Relaxed structures from a DFT study of CHF3 adsorbed on bare Cu(111)

They can include metastable forms and reference structures, such as a clean host or a free molecule. Learned potentials proposed many of the starting structures, and made any amorphous part.

A slab (CCu64F3H), relaxed in r2SCAN+rVV10 with the first 32 atoms held:
69
Lattice="10.07 0 0 -5.035 8.7209 0 0 0 23" pbc="T T F"
Cu 0 1.454 5
Cu 2.518 1.454 5
Cu 5.035 1.454 5
Cu 7.553 1.454 5
Cu -1.259 3.634 5
Cu 1.259 3.634 5
Cu 3.776 3.634 5
Cu 6.294 3.634 5
Cu -2.518 5.814 5
Cu 0 5.814 5
Cu 2.518 5.814 5
Cu 5.035 5.814 5
Cu -3.776 7.994 5
Cu -1.259 7.994 5
Cu 1.259 7.994 5
Cu 3.776 7.994 5
Cu 1.259 0.727 7.056
Cu 3.776 0.727 7.056
Cu 6.294 0.727 7.056
Cu 8.811 0.727 7.056
Cu 0 2.907 7.056
Cu 2.518 2.907 7.056
Cu 5.035 2.907 7.056
Cu 7.553 2.907 7.056
Cu -1.259 5.087 7.056
Cu 1.259 5.087 7.056
Cu 3.776 5.087 7.056
Cu 6.294 5.087 7.056
Cu -2.518 7.267 7.056
Cu 0 7.267 7.056
Cu 2.518 7.267 7.056
Cu 5.035 7.267 7.056
Cu 2.479 0.022 9.098
Cu 5.001 0.022 9.093
Cu 7.516 0.021 9.098
Cu 10.033 0.021 9.1
Cu 1.222 2.201 9.1
Cu 3.74 2.201 9.099
Cu 6.258 2.202 9.097
Cu 8.774 2.202 9.097
Cu -0.037 4.382 9.098
Cu 2.481 4.382 9.099
Cu 4.999 4.381 9.097
Cu 7.516 4.381 9.097
Cu -1.295 6.559 9.093
Cu 1.222 6.562 9.098
Cu 3.739 6.561 9.099
Cu 6.257 6.561 9.099
Cu -0.049 1.481 11.126
Cu 2.473 1.481 11.13
Cu 4.991 1.478 11.127
Cu 7.506 1.48 11.129
Cu -1.305 3.661 11.129
Cu 1.212 3.663 11.127
Cu 3.731 3.661 11.127
Cu 6.248 3.66 11.128
Cu -2.561 5.84 11.127
Cu -0.047 5.841 11.13
Cu 2.47 5.841 11.129
Cu 4.989 5.839 11.127
Cu -3.822 8.019 11.13
Cu -1.3 8.018 11.113
Cu 1.211 8.021 11.13
Cu 3.728 8.02 11.127
H -1.645 8.245 13.915
F 2.459 1.286 14.152
F -3.633 8.109 14.151
C -2.471 8.705 14.465
F -2.29 8.603 15.782

A slab (CCu64F3H), relaxed in r2SCAN+rVV10 with the first 32 atoms held:
69
Lattice="10.07 0 0 -5.035 8.7209 0 0 0 23" pbc="T T F"
Cu 0 1.454 5
Cu 2.518 1.454 5
Cu 5.035 1.454 5
Cu 7.553 1.454 5
Cu -1.259 3.634 5
Cu 1.259 3.634 5
Cu 3.776 3.634 5
Cu 6.294 3.634 5
Cu -2.518 5.814 5
Cu 0 5.814 5
Cu 2.518 5.814 5
Cu 5.035 5.814 5
Cu -3.776 7.994 5
Cu -1.259 7.994 5
Cu 1.259 7.994 5
Cu 3.776 7.994 5
Cu 1.259 0.727 7.056
Cu 3.776 0.727 7.056
Cu 6.294 0.727 7.056
Cu 8.811 0.727 7.056
Cu 0 2.907 7.056
Cu 2.518 2.907 7.056
Cu 5.035 2.907 7.056
Cu 7.553 2.907 7.056
Cu -1.259 5.087 7.056
Cu 1.259 5.087 7.056
Cu 3.776 5.087 7.056
Cu 6.294 5.087 7.056
Cu -2.518 7.267 7.056
Cu 0 7.267 7.056
Cu 2.518 7.267 7.056
Cu 5.035 7.267 7.056
Cu 2.481 0.02 9.096
Cu 5.001 0.021 9.094
Cu 7.516 0.02 9.098
Cu 10.034 0.02 9.099
Cu 1.223 2.2 9.099
Cu 3.741 2.2 9.099
Cu 6.258 2.199 9.098
Cu 8.775 2.2 9.098
Cu -0.036 4.38 9.099
Cu 2.482 4.38 9.099
Cu 4.999 4.379 9.098
Cu 7.516 4.38 9.099
Cu -1.294 6.559 9.096
Cu 1.223 6.561 9.098
Cu 3.74 6.561 9.099
Cu 6.258 6.561 9.101
Cu -0.046 1.48 11.129
Cu 2.474 1.478 11.13
Cu 4.99 1.476 11.131
Cu 7.507 1.478 11.129
Cu -1.303 3.657 11.13
Cu 1.214 3.659 11.13
Cu 3.731 3.657 11.13
Cu 6.248 3.656 11.128
Cu -2.56 5.837 11.129
Cu -0.045 5.84 11.13
Cu 2.471 5.839 11.13
Cu 4.987 5.837 11.125
Cu -3.821 8.021 11.13
Cu -1.301 8.02 11.119
Cu 1.212 8.019 11.131
Cu 3.729 8.019 11.128
H -1.877 7.633 13.943
F -2.877 5.91 14.176
F -3.858 7.849 14.164
C -2.724 7.207 14.488
F -2.55 7.304 15.807

A slab (CCu64F3H), relaxed in r2SCAN+rVV10 with the first 32 atoms held:
69
Lattice="10.07 0 0 -5.035 8.7209 0 0 0 23" pbc="T T F"
Cu 0 1.454 5
Cu 2.518 1.454 5
Cu 5.035 1.454 5
Cu 7.553 1.454 5
Cu -1.259 3.634 5
Cu 1.259 3.634 5
Cu 3.776 3.634 5
Cu 6.294 3.634 5
Cu -2.518 5.814 5
Cu 0 5.814 5
Cu 2.518 5.814 5
Cu 5.035 5.814 5
Cu -3.776 7.994 5
Cu -1.259 7.994 5
Cu 1.259 7.994 5
Cu 3.776 7.994 5
Cu 1.259 0.727 7.056
Cu 3.776 0.727 7.056
Cu 6.294 0.727 7.056
Cu 8.811 0.727 7.056
Cu 0 2.907 7.056
Cu 2.518 2.907 7.056
Cu 5.035 2.907 7.056
Cu 7.553 2.907 7.056
Cu -1.259 5.087 7.056
Cu 1.259 5.087 7.056
Cu 3.776 5.087 7.056
Cu 6.294 5.087 7.056
Cu -2.518 7.267 7.056
Cu 0 7.267 7.056
Cu 2.518 7.267 7.056
Cu 5.035 7.267 7.056
Cu 2.481 0.021 9.1
Cu 4.999 0.021 9.099
Cu 7.516 0.021 9.097
Cu 10.033 0.022 9.097
Cu 1.222 2.201 9.098
Cu 3.74 2.202 9.099
Cu 6.258 2.201 9.097
Cu 8.775 2.201 9.097
Cu -0.036 4.379 9.093
Cu 2.481 4.382 9.098
Cu 4.998 4.381 9.099
Cu 7.516 4.381 9.099
Cu -1.297 6.563 9.098
Cu 1.224 6.563 9.093
Cu 3.739 6.562 9.098
Cu 6.257 6.561 9.1
Cu -0.046 1.481 11.129
Cu 2.47 1.482 11.127
Cu 4.99 1.481 11.127
Cu 7.507 1.48 11.128
Cu -1.302 3.659 11.127
Cu 1.212 3.661 11.13
Cu 3.729 3.661 11.129
Cu 6.247 3.659 11.127
Cu -2.563 5.838 11.13
Cu -0.041 5.838 11.113
Cu 2.47 5.841 11.13
Cu 4.986 5.84 11.127
Cu -3.825 8.022 11.126
Cu -1.303 8.022 11.13
Cu 1.215 8.019 11.127
Cu 3.73 8.021 11.129
H -0.391 6.051 13.925
F -2.382 5.938 14.149
F -1.304 7.824 14.146
C -1.215 6.523 14.467
F -1.044 6.428 15.786

A slab (CCu64F3H), relaxed in r2SCAN+rVV10 with the first 32 atoms held:
69
Lattice="10.07 0 0 -5.035 8.7209 0 0 0 23" pbc="T T F"
Cu 0 1.454 5
Cu 2.518 1.454 5
Cu 5.035 1.454 5
Cu 7.553 1.454 5
Cu -1.259 3.634 5
Cu 1.259 3.634 5
Cu 3.776 3.634 5
Cu 6.294 3.634 5
Cu -2.518 5.814 5
Cu 0 5.814 5
Cu 2.518 5.814 5
Cu 5.035 5.814 5
Cu -3.776 7.994 5
Cu -1.259 7.994 5
Cu 1.259 7.994 5
Cu 3.776 7.994 5
Cu 1.259 0.727 7.056
Cu 3.776 0.727 7.056
Cu 6.294 0.727 7.056
Cu 8.811 0.727 7.056
Cu 0 2.907 7.056
Cu 2.518 2.907 7.056
Cu 5.035 2.907 7.056
Cu 7.553 2.907 7.056
Cu -1.259 5.087 7.056
Cu 1.259 5.087 7.056
Cu 3.776 5.087 7.056
Cu 6.294 5.087 7.056
Cu -2.518 7.267 7.056
Cu 0 7.267 7.056
Cu 2.518 7.267 7.056
Cu 5.035 7.267 7.056
Cu 2.481 0.021 9.1
Cu 4.999 0.021 9.099
Cu 7.516 0.021 9.097
Cu 10.033 0.021 9.097
Cu 1.222 2.201 9.098
Cu 3.74 2.201 9.099
Cu 6.258 2.201 9.097
Cu 8.775 2.2 9.097
Cu -0.036 4.379 9.093
Cu 2.481 4.381 9.098
Cu 4.998 4.381 9.099
Cu 7.516 4.381 9.099
Cu -1.297 6.562 9.098
Cu 1.224 6.562 9.093
Cu 3.739 6.562 9.098
Cu 6.257 6.561 9.1
Cu -0.046 1.48 11.129
Cu 2.47 1.482 11.128
Cu 4.99 1.481 11.127
Cu 7.507 1.479 11.128
Cu -1.302 3.659 11.127
Cu 1.212 3.661 11.13
Cu 3.729 3.661 11.129
Cu 6.247 3.658 11.127
Cu -2.564 5.838 11.13
Cu -0.041 5.837 11.113
Cu 2.47 5.84 11.13
Cu 4.986 5.84 11.127
Cu -3.825 8.022 11.126
Cu -1.303 8.021 11.13
Cu 1.215 8.018 11.127
Cu 3.73 8.021 11.129
H -0.416 6.001 13.918
F -2.408 5.923 14.143
F -1.295 7.789 14.158
C -1.23 6.483 14.466
F -1.06 6.371 15.784

A slab (CCu64F3H), relaxed in rev-vdW-DF2 with the first 32 atoms held:
69
Lattice="10.204 0 0 -5.102 8.8369 0 0 0 23.3059" pbc="T T F"
Cu 0 1.473 5.066
Cu 2.551 1.473 5.066
Cu 5.102 1.473 5.066
Cu 7.653 1.473 5.066
Cu -1.276 3.682 5.066
Cu 1.276 3.682 5.066
Cu 3.826 3.682 5.066
Cu 6.378 3.682 5.066
Cu -2.551 5.891 5.066
Cu 0 5.891 5.066
Cu 2.551 5.891 5.066
Cu 5.102 5.891 5.066
Cu -3.826 8.1 5.066
Cu -1.276 8.1 5.066
Cu 1.276 8.1 5.066
Cu 3.826 8.1 5.066
Cu 1.276 0.737 7.15
Cu 3.826 0.737 7.15
Cu 6.378 0.737 7.15
Cu 8.928 0.737 7.15
Cu 0 2.946 7.15
Cu 2.551 2.946 7.15
Cu 5.102 2.946 7.15
Cu 7.653 2.946 7.15
Cu -1.276 5.155 7.15
Cu 1.276 5.155 7.15
Cu 3.826 5.155 7.15
Cu 6.378 5.155 7.15
Cu -2.551 7.364 7.15
Cu 0 7.364 7.15
Cu 2.552 7.364 7.15
Cu 5.102 7.364 7.15
Cu 2.517 0.019 9.214
Cu 5.071 0.02 9.212
Cu 7.62 0.019 9.217
Cu 10.171 0.019 9.217
Cu 1.242 2.229 9.217
Cu 3.794 2.229 9.217
Cu 6.345 2.229 9.216
Cu 8.895 2.229 9.217
Cu -0.033 4.438 9.217
Cu 2.518 4.438 9.217
Cu 5.069 4.437 9.216
Cu 7.62 4.437 9.216
Cu -1.308 6.645 9.212
Cu 1.242 6.647 9.217
Cu 3.793 6.647 9.217
Cu 6.344 6.646 9.217
Cu -0.041 1.496 11.276
Cu 2.513 1.496 11.275
Cu 5.063 1.494 11.276
Cu 7.613 1.496 11.277
Cu -1.316 3.705 11.277
Cu 1.235 3.706 11.277
Cu 3.787 3.705 11.276
Cu 6.338 3.705 11.277
Cu -2.589 5.915 11.276
Cu -0.041 5.915 11.278
Cu 2.51 5.915 11.277
Cu 5.062 5.914 11.277
Cu -3.865 8.122 11.275
Cu -1.312 8.122 11.264
Cu 1.234 8.124 11.278
Cu 3.785 8.123 11.276
H -1.643 8.322 14.225
F 2.557 1.258 14.581
F -3.627 8.19 14.583
C -2.434 8.773 14.845
F -2.165 8.621 16.155

A slab (CCu64F3H), relaxed in vdW-DF2 with the first 32 atoms held:
69
Lattice="10.6168 0 0 -5.3084 9.1944 0 0 0 24.2489" pbc="T T F"
Cu 0 1.533 5.271
Cu 2.655 1.533 5.271
Cu 5.308 1.533 5.271
Cu 7.963 1.533 5.271
Cu -1.327 3.831 5.271
Cu 1.327 3.831 5.271
Cu 3.981 3.831 5.271
Cu 6.636 3.831 5.271
Cu -2.655 6.13 5.271
Cu 0 6.13 5.271
Cu 2.655 6.13 5.271
Cu 5.308 6.13 5.271
Cu -3.981 8.428 5.271
Cu -1.327 8.428 5.271
Cu 1.327 8.428 5.271
Cu 3.981 8.428 5.271
Cu 1.327 0.766 7.439
Cu 3.981 0.766 7.439
Cu 6.636 0.766 7.439
Cu 9.289 0.766 7.439
Cu 0 3.065 7.439
Cu 2.655 3.065 7.439
Cu 5.308 3.065 7.439
Cu 7.963 3.065 7.439
Cu -1.327 5.363 7.439
Cu 1.327 5.363 7.439
Cu 3.981 5.363 7.439
Cu 6.636 5.363 7.439
Cu -2.655 7.662 7.439
Cu 0 7.662 7.439
Cu 2.655 7.662 7.439
Cu 5.308 7.662 7.439
Cu 2.632 0.013 9.585
Cu 5.288 0.013 9.584
Cu 7.94 0.013 9.589
Cu 10.594 0.013 9.589
Cu 1.305 2.312 9.589
Cu 3.961 2.312 9.588
Cu 6.614 2.312 9.588
Cu 9.267 2.312 9.588
Cu -0.022 4.61 9.589
Cu 2.632 4.61 9.589
Cu 5.287 4.61 9.588
Cu 7.94 4.609 9.588
Cu -1.349 6.906 9.584
Cu 1.305 6.909 9.589
Cu 3.959 6.908 9.589
Cu 6.613 6.907 9.588
Cu -0.023 1.546 11.739
Cu 2.635 1.545 11.735
Cu 5.288 1.543 11.742
Cu 7.941 1.545 11.743
Cu -1.349 3.844 11.743
Cu 1.305 3.845 11.742
Cu 3.961 3.844 11.742
Cu 6.614 3.843 11.743
Cu -2.674 6.142 11.742
Cu -0.023 6.143 11.744
Cu 2.632 6.143 11.743
Cu 5.287 6.141 11.742
Cu -4.002 8.439 11.735
Cu -1.345 8.438 11.73
Cu 1.304 8.441 11.744
Cu 3.958 8.441 11.742
H -1.803 8.721 14.886
F 2.582 1.322 15.056
F -3.817 8.585 15.056
C -2.638 9.193 15.4
F -2.49 9.109 16.752
